Relaxed surfaces of ZnMg2Cu3 (P-3m1)

Miller indices refer to the conventional cell with roughly a = 4.3 Å, c = 5.3 Å. A slab's termination, or an adsorbate's site, needn't be the most stable one. Unless it was free, the lattice is the bulk crystal's, which may come from another functional.

A (10-12) slab (15 Cu, 10 Mg and 5 Zn atoms), relaxed in r2SCAN+rVV10:
30
Lattice="4.276 0 0 0 9.0832 0 0 0 22.9591" pbc="T T F"
Mg 2.138 3.313 6.521
Mg 2.138 0.038 6.914
Cu 0 1.98 7.32
Zn 2.138 6.115 7.292
Cu 0 7.39 7.315
Cu 0 4.62 7.365
Cu 2.138 1.892 8.83
Cu 2.138 4.437 9.139
Mg 0 0.214 9.223
Cu 2.138 7.674 9.32
Mg 0 6.055 9.428
Zn 0 3.093 9.522
Mg 2.138 2.97 11.384
Cu 0 7.781 11.354
Zn 2.138 0.025 11.48
Cu 0 4.567 11.48
Cu 0 1.352 11.605
Mg 2.138 6.163 11.575
Zn 0 6.041 13.437
Mg 0 3.078 13.531
Cu 2.138 1.459 13.639
Mg 0 8.919 13.736
Cu 2.138 4.696 13.82
Cu 2.138 7.241 14.129
Cu 0 1.743 15.644
Cu 0 4.513 15.594
Cu 0 7.153 15.639
Zn 2.138 3.018 15.668
Mg 2.138 0.012 16.045
Mg 2.138 5.82 16.438

A (11-20) slab (15 Cu, 10 Mg and 5 Zn atoms), relaxed in r2SCAN+rVV10:
30
Lattice="5.2586 0 0 0 7.4062 0 0 0 22.8719" pbc="T T F"
Mg 3.556 2.454 6.778
Mg 1.702 4.953 6.778
Zn 0 0 7.259
Cu 2.629 0 7.337
Cu 0.892 2.424 7.32
Cu 4.366 4.982 7.32
Cu 4.243 1.417 9.138
Cu 2.629 3.703 9.068
Cu 1.015 5.989 9.138
Zn 0 3.703 9.307
Mg 1.605 1.184 9.39
Mg 3.654 6.222 9.39
Zn 0 0 11.436
Cu 2.629 0 11.436
Cu 0.735 2.523 11.436
Mg 3.455 2.481 11.436
Mg 1.803 4.925 11.436
Cu 4.524 4.884 11.436
Mg 1.605 1.184 13.482
Mg 3.654 6.222 13.482
Zn 0 3.703 13.565
Cu 4.243 1.417 13.733
Cu 1.015 5.989 13.733
Cu 2.629 3.703 13.804
Cu 2.629 0 15.535
Zn 0 0 15.613
Cu 0.892 2.424 15.552
Cu 4.366 4.982 15.552
Mg 3.556 2.454 16.094
Mg 1.702 4.953 16.094

A (10-10) slab (12 Cu, 8 Mg and 4 Zn atoms), relaxed in r2SCAN+rVV10:
24
Lattice="4.276 0 0 0 5.2586 0 0 0 27.898" pbc="T T F"
Mg 0 3.236 7.223
Cu 0 0.622 7.625
Cu 2.138 1.981 8.275
Zn 2.138 4.735 8.325
Cu 0 4.449 9.721
Mg 0 1.754 9.841
Cu 2.138 0.61 10.72
Mg 2.138 3.354 10.812
Zn 0 5.255 12.153
Cu 0 2.721 12.283
Mg 2.138 1.554 13.218
Cu 2.138 4.226 13.258
Cu 0 1.032 14.64
Mg 0 3.704 14.68
Cu 2.138 2.538 15.615
Zn 2.138 0.004 15.745
Mg 0 1.904 17.086
Cu 0 4.648 17.178
Mg 2.138 3.505 18.057
Cu 2.138 0.809 18.177
Zn 0 0.523 19.573
Cu 0 3.277 19.623
Cu 2.138 4.636 20.273
Mg 2.138 2.022 20.675

A (21-30) slab (48 Cu, 32 Mg and 16 Zn atoms), relaxed in r2SCAN+rVV10 with the first 36 atoms held:
96
Lattice="5.2586 0 0 0 22.6262 0 0 0 25.5171" pbc="T T F"
Cu 0.848 3.232 10.892
Mg 3.545 3.232 10.892
Cu 0.848 14.545 10.892
Mg 3.545 14.545 10.892
Zn 0 0.808 11.359
Cu 2.629 0.808 11.359
Zn 0 12.121 11.359
Cu 2.629 12.121 11.359
Mg 1.714 9.697 11.825
Cu 4.411 9.697 11.825
Mg 1.714 21.01 11.825
Cu 4.411 21.01 11.825
Cu 0.848 7.273 12.292
Mg 3.545 7.273 12.292
Cu 0.848 18.586 12.292
Mg 3.545 18.586 12.292
Zn 0 4.848 12.759
Cu 2.629 4.848 12.759
Zn 0 16.162 12.759
Cu 2.629 16.162 12.759
Mg 1.714 2.424 13.225
Cu 4.411 2.424 13.225
Mg 1.714 13.737 13.225
Cu 4.411 13.737 13.225
Cu 0.848 0 13.692
Mg 3.545 0 13.692
Cu 0.848 11.313 13.692
Mg 3.545 11.313 13.692
Zn 0 8.889 14.158
Cu 2.629 8.889 14.158
Zn 0 20.202 14.158
Cu 2.629 20.202 14.158
Mg 1.714 6.465 14.625
Cu 4.411 6.465 14.625
Mg 1.714 17.778 14.625
Cu 4.411 17.778 14.625
Mg 1.4 19.955 7.273
Zn 5.127 22.449 7.334
Cu 2.563 22.383 7.428
Mg 3.152 6.123 7.638
Mg 1.559 8.857 7.62
Mg 3.66 17.701 7.774
Cu 4.04 20.283 7.775
Cu 4.247 8.387 7.974
Cu 0.518 6.438 8.223
Cu 1.008 17.543 8.244
Cu 3.897 1.809 8.47
Zn 5.087 4.044 8.611
Zn 5.232 15.322 8.621
Cu 2.428 3.898 8.682
Cu 2.598 15.47 8.65
Mg 1.781 12.961 8.79
Mg 1.302 1.578 8.902
Cu 4.474 12.992 9.167
Mg 3.533 10.529 9.328
Cu 1.074 21.599 9.405
Cu 0.836 10.605 9.543
Mg 3.7 21.976 9.619
Cu 2.625 19.414 9.742
Cu 2.698 8.01 9.899
Zn 5.257 19.365 9.911
Zn 0.091 8.146 10.102
Cu 4.224 5.814 10.208
Cu 4.371 17.036 10.31
Mg 1.602 5.658 10.433
Mg 1.724 16.992 10.529
Mg 3.535 4.018 14.988
Mg 3.657 15.352 15.084
Cu 0.887 3.974 15.208
Cu 1.034 15.196 15.309
Zn 5.167 12.864 15.415
Zn 0.001 1.645 15.606
Cu 2.56 13 15.619
Cu 2.633 1.596 15.775
Mg 1.559 21.66 15.898
Cu 4.422 10.405 15.975
Cu 4.185 22.037 16.113
Mg 1.725 10.481 16.189
Cu 0.785 8.018 16.35
Mg 3.957 19.432 16.616
Mg 3.478 8.049 16.727
Cu 2.831 17.112 16.835
Cu 2.661 5.54 16.867
Zn 0.027 5.688 16.896
Zn 0.172 16.966 16.906
Cu 1.361 19.201 17.047
Cu 4.25 3.467 17.273
Cu 4.74 14.572 17.294
Cu 1.012 12.623 17.543
Cu 1.219 0.727 17.742
Mg 1.599 3.309 17.743
Mg 3.7 12.153 17.897
Mg 2.107 14.887 17.879
Cu 2.696 21.253 18.089
Mg 3.859 1.055 18.244
Zn 0.132 21.187 18.183

A (21-30) slab (24 Cu, 16 Mg and 8 Zn atoms), relaxed in r2SCAN+rVV10 with the first 20 atoms held:
48
Lattice="5.2586 0 0 0 11.3131 0 0 0 25.0505" pbc="T T F"
Mg 1.714 5.657 10.426
Cu 4.411 5.657 10.426
Cu 0.848 3.232 10.892
Mg 3.545 3.232 10.892
Zn 0 0.808 11.359
Cu 2.629 0.808 11.359
Mg 1.714 9.697 11.825
Cu 4.411 9.697 11.825
Cu 0.848 7.273 12.292
Mg 3.545 7.273 12.292
Zn 0 4.848 12.759
Cu 2.629 4.848 12.759
Mg 1.714 2.424 13.225
Cu 4.411 2.424 13.225
Cu 0.848 0 13.692
Mg 3.545 0 13.692
Zn 0 8.889 14.158
Cu 2.629 8.889 14.158
Mg 1.714 6.465 14.625
Cu 4.411 6.465 14.625
Mg 1.435 8.651 7.266
Zn 5.14 11.115 7.328
Cu 2.592 11.062 7.419
Cu 4.082 8.914 7.802
Mg 3.511 6.325 7.857
Cu 0.848 6.274 8.223
Cu 3.926 1.815 8.419
Cu 2.475 3.981 8.593
Zn 5.115 4.022 8.601
Mg 1.345 1.599 8.892
Cu 1.075 10.284 9.391
Mg 3.703 10.665 9.612
Cu 2.597 8.127 9.765
Zn 5.228 8.043 9.94
Mg 3.606 4.053 15.097
Cu 0.982 3.919 15.294
Zn 5.169 1.597 15.396
Cu 2.549 1.683 15.635
Cu 4.465 10.539 15.963
Mg 1.753 10.456 16.178
Cu 0.987 7.947 16.416
Mg 3.675 8.176 16.712
Cu 2.655 5.814 16.846
Zn 0.027 5.665 16.912
Cu 4.692 3.235 17.294
Cu 0.952 1.243 17.528
Mg 3.643 0.84 17.931
Mg 2.042 3.537 17.852

A (21-32) slab (27 Cu, 18 Mg and 9 Zn atoms), relaxed in r2SCAN+rVV10 with the first 18 atoms held:
54
Lattice="6.7776 0 0 -1.3823 9.9437 0 0 0 24.2406" pbc="T T F"
Mg 1.368 1.096 10.866
Cu 3.389 2.758 10.871
Zn 5.395 4.427 10.885
Cu 0.624 6.097 10.898
Mg 2.645 7.758 10.903
Cu 4.704 9.399 10.885
Zn 4.046 0.563 12.12
Cu 6.053 2.232 12.134
Mg 1.296 3.894 12.139
Cu 3.355 5.534 12.12
Mg 5.414 7.175 12.102
Cu 0.657 8.837 12.107
Mg 4.066 3.31 13.337
Cu -0.691 4.972 13.342
Mg 6.725 0.029 13.374
Cu 2.007 1.669 13.356
Zn 1.315 6.641 13.356
Cu 3.322 8.31 13.369
Mg 0.063 2.48 7.062
Mg 1.101 9.448 7.148
Cu 2.034 4.404 7.45
Zn 3.913 6.067 7.425
Cu 4.557 1.169 7.465
Cu -0.748 7.671 7.633
Cu 4.377 3.601 7.758
Mg -0.335 5.222 8.226
Mg 3.783 8.712 8.177
Cu 1.662 6.966 8.279
Zn 2.49 2.102 8.413
Cu 0.432 0.296 8.478
Cu 3.466 0.131 9.676
Mg 5.444 1.864 9.672
Cu 0.799 3.412 9.653
Mg 2.892 4.995 9.69
Cu 4.894 6.781 9.681
Zn 0.105 8.365 9.786
Zn -0.172 2.703 14.454
Cu 4.627 0.994 14.564
Cu 1.817 4.288 14.559
Mg 3.819 6.074 14.551
Cu -0.866 7.657 14.587
Mg 1.266 9.205 14.568
Cu 0.883 0.829 15.763
Zn 4.221 8.967 15.828
Cu 5.048 4.103 15.961
Mg 0.268 5.846 16.015
Mg 2.928 2.357 16.063
Cu 2.334 7.468 16.483
Cu 0.681 3.398 16.607
Zn 2.798 5.002 16.815
Cu 4.677 6.665 16.791
Cu 2.154 9.9 16.776
Mg 5.609 1.62 17.093
Mg -0.13 8.589 17.179

A (12-31) slab (48 Cu, 32 Mg and 16 Zn atoms), relaxed in r2SCAN+rVV10 with the first 30 atoms held:
96
Lattice="9.0832 0 0 0.0499 13.5552 0 0 0 25.1605" pbc="T T F"
Zn 3.044 2.72 11.228
Mg 6.049 2.69 11.218
Mg 0.039 2.75 11.238
Mg 0.064 9.528 11.238
Zn 3.069 9.498 11.228
Mg 6.074 9.467 11.218
Cu 1.522 4.732 11.897
Cu 4.567 4.754 11.904
Cu 7.611 4.776 11.911
Cu 1.547 11.51 11.897
Cu 4.592 11.532 11.904
Cu 7.636 11.554 11.911
Mg 3.059 0.041 12.59
Zn 6.064 0.011 12.58
Mg 3.084 6.819 12.59
Zn 6.089 6.789 12.58
Mg 9.094 6.758 12.57
Mg 9.119 13.536 12.57
Cu 4.542 2.024 13.249
Cu 4.567 8.801 13.249
Cu 7.586 2.046 13.256
Cu 1.547 2.067 13.264
Cu 1.572 8.845 13.264
Cu 7.611 8.823 13.256
Mg 3.03 4.05 13.923
Zn 0.025 4.08 13.933
Mg 6.103 4.11 13.943
Mg 3.055 10.827 13.923
Zn 0.05 10.857 13.933
Mg 6.128 10.888 13.943
Mg 5.987 10.85 7.226
Mg 0.338 11.395 7.225
Zn 3.151 11.154 7.44
Cu 5.063 6.214 7.946
Cu 1.135 5.804 8.045
Mg 3.021 8.001 8.008
Cu 4.635 13.151 8.015
Cu 2.058 13.29 7.997
Cu 7.569 5.878 8.088
Cu 7.438 12.888 8.086
Mg 9.047 1.384 8.195
Mg 9.013 8.141 8.166
Cu 5.462 3.841 8.347
Mg 3.358 2.06 8.383
Zn 6.175 1.476 8.569
Zn 6.224 8.269 8.583
Cu 7.746 3.529 9.112
Cu 7.804 10.297 9.086
Cu 1.262 3.492 9.165
Cu 4.404 9.914 9.175
Cu 1.61 10.016 9.157
Mg 3.194 5.172 9.611
Zn 0.155 12.28 9.904
Mg 3.054 12.109 9.958
Mg 6.058 12.155 9.969
Zn 9.084 5.463 10.071
Mg 6.121 5.581 10.098
Cu 1.651 0.831 10.282
Cu 1.62 7.469 10.339
Cu 4.367 7.542 10.319
Cu 7.609 0.639 10.461
Cu 4.479 0.695 10.464
Cu 7.737 7.535 10.484
Cu 7.674 6.105 14.696
Cu 4.543 6.16 14.699
Cu 4.465 12.82 14.677
Cu 7.836 12.813 14.842
Cu 1.499 12.886 14.822
Cu 1.419 5.969 14.879
Mg 6.031 1.219 15.062
Zn 3.069 1.337 15.09
Mg 0.065 8.246 15.202
Mg 6.144 8.2 15.191
Zn 2.964 8.075 15.257
Mg 8.958 1.628 15.55
Cu 1.807 3.308 15.995
Cu 4.406 3.271 16.049
Cu 1.509 10.339 16.003
Cu 7.798 10.441 15.985
Cu 4.398 10.058 16.075
Zn 5.977 5.323 16.591
Zn 5.978 12.086 16.577
Cu 6.69 2.959 16.814
Mg 8.795 4.74 16.777
Mg 3.105 5.416 16.966
Mg 3.189 12.214 16.995
Cu 4.584 0.922 17.072
Cu 1.934 0.996 17.116
Cu 7.567 7.204 17.146
Cu 4.764 7.467 17.075
Cu 7.09 0.585 17.214
Cu 1.062 7.065 17.164
Mg 0.098 12.354 17.153
Zn 9.051 9.201 17.721
Mg 2.781 8.959 17.935
Mg 6.216 9.505 17.934

A (01-12) slab (15 Cu, 10 Mg and 5 Zn atoms), relaxed in r2SCAN+rVV10:
30
Lattice="4.276 0 0 0 9.0832 0 0 0 24.3709" pbc="T T F"
Cu 2.138 0.706 6.819
Mg 0 7.846 7.105
Cu 0 1.185 7.963
Zn 2.138 6.029 8.203
Mg 0 4.078 8.331
Cu 2.138 8.462 8.737
Mg 2.138 2.034 9.097
Cu 0 6.556 9.349
Cu 2.138 4.403 10.074
Zn 0 8.98 10.123
Cu 0 2.444 10.554
Mg 2.138 6.991 10.84
Cu 2.138 0.604 11.29
Mg 0 4.92 11.542
Zn 2.138 3.019 12.185
Cu 0 7.561 12.185
Mg 0 1.118 12.829
Cu 2.138 5.435 13.081
Mg 2.138 8.131 13.531
Cu 0 3.594 13.817
Zn 0 6.142 14.248
Cu 2.138 1.636 14.297
Cu 0 8.566 15.022
Mg 2.138 4.005 15.273
Cu 2.138 6.66 15.634
Mg 0 1.961 16.04
Zn 2.138 0.009 16.168
Cu 0 4.854 16.408
Mg 0 7.275 17.266
Cu 2.138 5.333 17.551

A (01-11) slab (30 Cu, 20 Mg and 10 Zn atoms), relaxed in r2SCAN+rVV10 with the first 30 atoms held:
60
Lattice="6.7776 0 0 2.6977 8.1153 0 0 0 29.5035" pbc="T T F"
Cu 4.704 0.689 11.74
Cu 7.435 2.034 11.724
Cu 3.389 3.38 11.708
Cu 6.053 4.747 11.74
Cu 8.784 6.092 11.724
Cu 4.737 7.437 11.708
Mg 2.717 1.35 13.215
Zn 5.395 2.713 13.238
Mg 4.066 5.408 13.215
Zn 6.744 6.77 13.238
Mg 6.725 0.017 13.26
Mg 8.074 4.075 13.26
Cu 4.737 0.678 14.735
Cu 6.086 4.736 14.735
Cu 7.402 2.045 14.768
Cu 3.355 3.391 14.752
Cu 8.751 6.103 14.768
Cu 4.704 7.448 14.752
Mg 5.414 2.706 16.243
Mg 6.763 6.764 16.243
Zn 6.744 0.011 16.266
Mg 2.645 1.374 16.288
Zn 8.093 4.069 16.266
Mg 3.994 5.431 16.288
Cu 4.704 0.689 17.779
Cu 7.435 2.034 17.763
Cu 3.322 3.402 17.796
Cu 6.053 4.747 17.779
Cu 8.784 6.092 17.763
Cu 4.671 7.459 17.796
Mg 7.358 6.844 7.341
Zn 7.853 4.159 7.443
Mg 1.713 1.516 7.633
Cu 5.939 2.528 7.768
Cu 2.925 5.725 8.193
Cu 5.601 4.889 8.443
Cu 3.522 3.353 8.516
Cu 4.232 0.923 8.638
Cu 4.901 7.278 8.667
Mg 6.734 0.002 9.83
Mg 1.41 4.045 10.082
Mg 5.4 2.743 10.224
Mg 6.781 6.741 10.229
Zn 2.59 1.363 10.344
Zn 4.035 5.429 10.329
Zn 2.772 1.36 19.16
Zn 4.025 5.409 19.175
Mg 8.056 4.098 19.274
Mg 9.437 8.096 19.28
Mg 6.649 6.794 19.422
Mg 5.406 2.722 19.673
Cu 3.158 3.56 20.837
Cu 1.13 1.801 20.866
Cu 4.538 7.485 20.988
Cu 2.458 5.95 21.06
Cu 5.135 5.114 21.31
Cu 6.201 0.195 21.735
Mg 3.649 1.208 21.871
Zn 6.984 6.68 22.061
Mg 7.479 3.995 22.163

A (12-32) slab (27 Cu, 18 Mg and 9 Zn atoms), relaxed in r2SCAN+rVV10 with the first 18 atoms held:
54
Lattice="6.7776 0 0 1.3823 9.9437 0 0 0 25.0542" pbc="T T F"
Cu 6.12 1.482 10.866
Mg 6.758 6.425 10.898
Cu 3.389 2.758 11.292
Zn 4.08 7.73 11.292
Cu 0.658 4.034 11.717
Mg 1.401 9.035 11.685
Mg 4.027 0.346 12.134
Cu 4.771 5.347 12.102
Zn 1.349 1.651 12.527
Cu 2.04 6.623 12.527
Mg 5.448 2.956 12.921
Cu 6.087 7.899 12.952
Cu 3.422 9.212 13.337
Mg 2.678 4.211 13.369
Cu 6.086 0.544 13.763
Zn 6.778 5.516 13.763
Cu 3.356 1.821 14.188
Mg 4.099 6.821 14.156
Cu 4.828 0.051 7.444
Mg 4.645 4.255 7.434
Cu 1.988 3.54 7.509
Cu 1.865 1.126 7.731
Zn 2.501 5.907 7.836
Mg 6.92 7.419 7.873
Mg 3.979 8.542 7.948
Cu 6.401 2.279 7.981
Cu 7.035 4.86 8.611
Zn 1.382 9.87 8.886
Mg 4.044 1.673 9.085
Cu 4.774 6.315 9.169
Cu 2.236 7.596 9.63
Mg 1.33 2.579 9.78
Cu 5.916 8.916 9.874
Zn 5.408 3.866 10.168
Cu 2.108 0.061 10.274
Mg 2.751 5.11 10.391
Mg 1.329 8.136 14.663
Cu 0.589 3.241 14.78
Zn 5.45 9.38 14.886
Cu 4.942 4.33 15.181
Mg 1.368 0.724 15.274
Cu 1.844 5.651 15.425
Cu 6.083 6.931 15.885
Mg 5.431 1.63 15.969
Zn 2.698 3.376 16.169
Cu 3.823 8.386 16.443
Cu 3.074 1.024 17.073
Mg 6.879 4.704 17.106
Mg 3.938 5.827 17.181
Zn 1.579 7.339 17.218
Cu 0.833 2.177 17.323
Cu 2.092 9.706 17.545
Cu 4.647 3.251 17.61
Mg 6.212 8.992 17.62

A (31-40) slab (30 Cu, 20 Mg and 10 Zn atoms), relaxed in r2SCAN+rVV10 with the first 24 atoms held:
60
Lattice="5.2586 0 0 0 15.4172 0 0 0 24.2482" pbc="T T F"
Mg 1.714 10.08 10.241
Cu 4.411 10.08 10.241
Zn 0 1.186 10.583
Cu 2.629 1.186 10.583
Cu 0.848 7.709 10.926
Mg 3.545 7.709 10.926
Mg 1.714 14.231 11.268
Cu 4.411 14.231 11.268
Zn 0 5.337 11.611
Cu 2.629 5.337 11.611
Cu 0.848 11.859 11.953
Mg 3.545 11.859 11.953
Mg 1.714 2.965 12.295
Cu 4.411 2.965 12.295
Zn 0 9.487 12.638
Cu 2.629 9.487 12.638
Cu 0.848 0.593 12.98
Mg 3.545 0.593 12.98
Mg 1.714 7.116 13.322
Cu 4.411 7.116 13.322
Zn 0 13.638 13.665
Cu 2.629 13.638 13.665
Cu 0.848 4.744 14.007
Mg 3.545 4.744 14.007
Mg 1.671 12.933 7.098
Mg 3.315 10.312 7.526
Cu 4.376 12.639 7.569
Zn 5.151 3.994 7.685
Cu 2.594 3.941 7.78
Mg 1.464 1.535 7.878
Cu 0.645 10.626 8.001
Cu 4.112 1.88 8.391
Cu 3.896 6.089 8.528
Cu 2.425 8.164 8.621
Zn 5.114 8.301 8.581
Mg 3.477 14.818 8.727
Cu 0.766 14.668 8.909
Mg 1.308 5.878 9.098
Cu 2.725 12.371 9.479
Zn 0.079 12.414 9.732
Cu 1.074 3.341 9.832
Mg 3.697 3.756 10.001
Mg 1.562 11.068 14.247
Cu 4.184 11.483 14.416
Zn 5.18 2.41 14.516
Cu 2.533 2.453 14.769
Mg 3.95 8.946 15.15
Cu 4.493 0.156 15.339
Mg 1.781 0.006 15.521
Cu 2.834 6.66 15.627
Zn 0.145 6.523 15.667
Cu 1.363 8.736 15.721
Cu 1.146 12.944 15.857
Cu 4.613 4.198 16.247
Mg 3.795 13.289 16.37
Cu 2.664 10.883 16.468
Zn 0.108 10.83 16.564
Cu 0.882 2.185 16.679
Mg 1.943 4.512 16.723
Mg 3.587 1.891 17.15
